Relaxed structures: Si0.375Ge0.625/Si0.5Ge0.5 on Si0.875Ge0.125(001)

Each layer is strained to the substrate's lattice, and an alloy is one quasirandom cell.

Bulk Si0.5Ge0.5, strained in its (001) plane (Si0.5Ge0.5), relaxed in r2SCAN+rVV10:
{"group": "P2", "cell": {"a": 7.72, "b": 11.175, "c": 7.72, "beta": 90.0}, "sites": [["Ge", "1a", 0, 0.4372, 0], ["Ge", "1a", 0, 0.9324, 0], ["Ge", "1c", 0.5, 0.4425, 0], ["Ge", "1c", 0.5, 0.9377, 0], ["Ge", "2e", 0.0039, 0.5644, 0.746], ["Ge", "2e", 0.004, 0.0605, 0.2539], ["Ge", "2e", 0.2519, 0.3152, 0.4961], ["Ge", "2e", 0.2523, 0.3099, 0.004], ["Ge", "2e", 0.2538, 0.1852, 0.7479], ["Ge", "2e", 0.2539, 0.6898, 0.2518], ["Si", "1b", 0, 0.4375, 0.5], ["Si", "1b", 0, 0.9328, 0.5], ["Si", "1d", 0.5, 0.4422, 0.5], ["Si", "1d", 0.5, 0.9376, 0.5], ["Si", "2e", 0.2519, 0.8148, 0.5035], ["Si", "2e", 0.2522, 0.8101, 0.9964], ["Si", "2e", 0.2539, 0.1852, 0.2523], ["Si", "2e", 0.2539, 0.6898, 0.748], ["Si", "2e", 0.4964, 0.0606, 0.2538], ["Si", "2e", 0.4965, 0.5644, 0.7462]]}

A superlattice of the two layers (50 Ge and 46 Si atoms), relaxed in r2SCAN:
96
Lattice="7.7202 0 0 0 7.7202 0 0 0 33.6648" pbc="T T T"
Si 3.863 3.863 0.643
Si -0.001 3.87 0.685
Si 3.885 7.719 0.661
Si 7.697 7.713 0.704
Si 5.781 0.011 2.058
Ge 5.781 3.849 2.059
Ge 1.942 3.888 2.055
Ge 1.941 7.693 2.064
Si 5.787 1.906 3.44
Ge 1.932 1.936 3.481
Si 1.959 5.784 3.496
Ge 5.761 5.817 3.488
Ge 3.898 1.931 4.877
Ge 7.681 1.931 4.881
Ge 0.028 5.788 4.892
Si 3.835 5.788 4.891
Ge 0.006 0.004 6.335
Ge 3.885 3.882 6.319
Ge 3.854 7.698 6.299
Ge 7.694 3.855 6.355
Ge 1.943 0.029 7.779
Ge 1.942 3.832 7.781
Si 5.777 3.867 7.755
Ge 5.778 7.712 7.753
Si 1.96 1.926 9.204
Ge 5.759 1.956 9.173
Ge 1.956 5.795 9.21
Ge 5.762 5.763 9.18
Ge 0.022 1.929 10.598
Si 3.839 1.929 10.597
Si 3.873 5.791 10.62
Ge 7.706 5.792 10.622
Si 3.856 3.856 11.946
Si 3.886 0.005 11.966
Si 7.693 0.002 12.013
Si 0.004 3.859 11.993
Si 5.778 0.028 13.37
Ge 5.78 3.827 13.357
Ge 1.941 3.893 13.366
Ge 1.94 7.686 13.369
Ge 1.933 1.932 14.779
Si 5.785 1.909 14.768
Si 1.958 5.786 14.809
Ge 5.76 5.809 14.769
Ge 3.886 1.947 16.195
Ge 7.692 1.947 16.196
Ge 0.014 5.771 16.191
Si 3.847 5.772 16.189
Si 3.866 3.886 17.581
Si 7.713 3.862 17.611
Ge 3.861 7.69 17.607
Ge 7.718 7.718 17.642
Si 1.939 3.881 18.941
Si 5.778 0.011 19.018
Si 5.779 3.85 18.953
Si 1.941 7.699 19.016
Si 5.759 1.948 20.342
Si 1.955 5.77 20.348
Ge 1.959 1.95 20.358
Ge 5.767 5.773 20.375
Si 3.891 1.962 21.754
Ge 7.685 1.963 21.757
Ge 0.038 5.757 21.769
Si 3.827 5.758 21.757
Ge 3.859 0.001 23.124
Si 3.86 3.859 23.129
Ge 0.001 0.002 23.187
Si 0 3.857 23.185
Ge 1.949 0.033 24.615
Ge 1.946 3.827 24.554
Ge 5.775 3.891 24.553
Ge 5.772 7.689 24.614
Ge 5.761 1.949 26.013
Si 1.962 1.95 26.012
Ge 1.96 5.772 26.011
Si 5.759 5.77 26.012
Ge 0.033 1.964 27.41
Si 3.832 1.964 27.408
Si 3.888 5.757 27.409
Ge 7.689 5.756 27.41
Ge 0.001 0.001 28.837
Ge 3.86 0.001 28.776
Si 0.003 3.86 28.848
Si 3.858 3.859 28.794
Si 5.772 0.034 30.2
Si 5.775 3.827 30.167
Si 1.946 3.891 30.178
Si 1.949 7.689 30.201
Ge 5.757 5.785 31.54
Ge 1.961 1.931 31.556
Si 5.761 1.937 31.569
Si 1.962 5.79 31.572
Si 3.881 1.93 32.971
Ge 7.699 1.929 32.973
Ge 0.013 5.793 32.957
Si 3.849 5.792 32.967
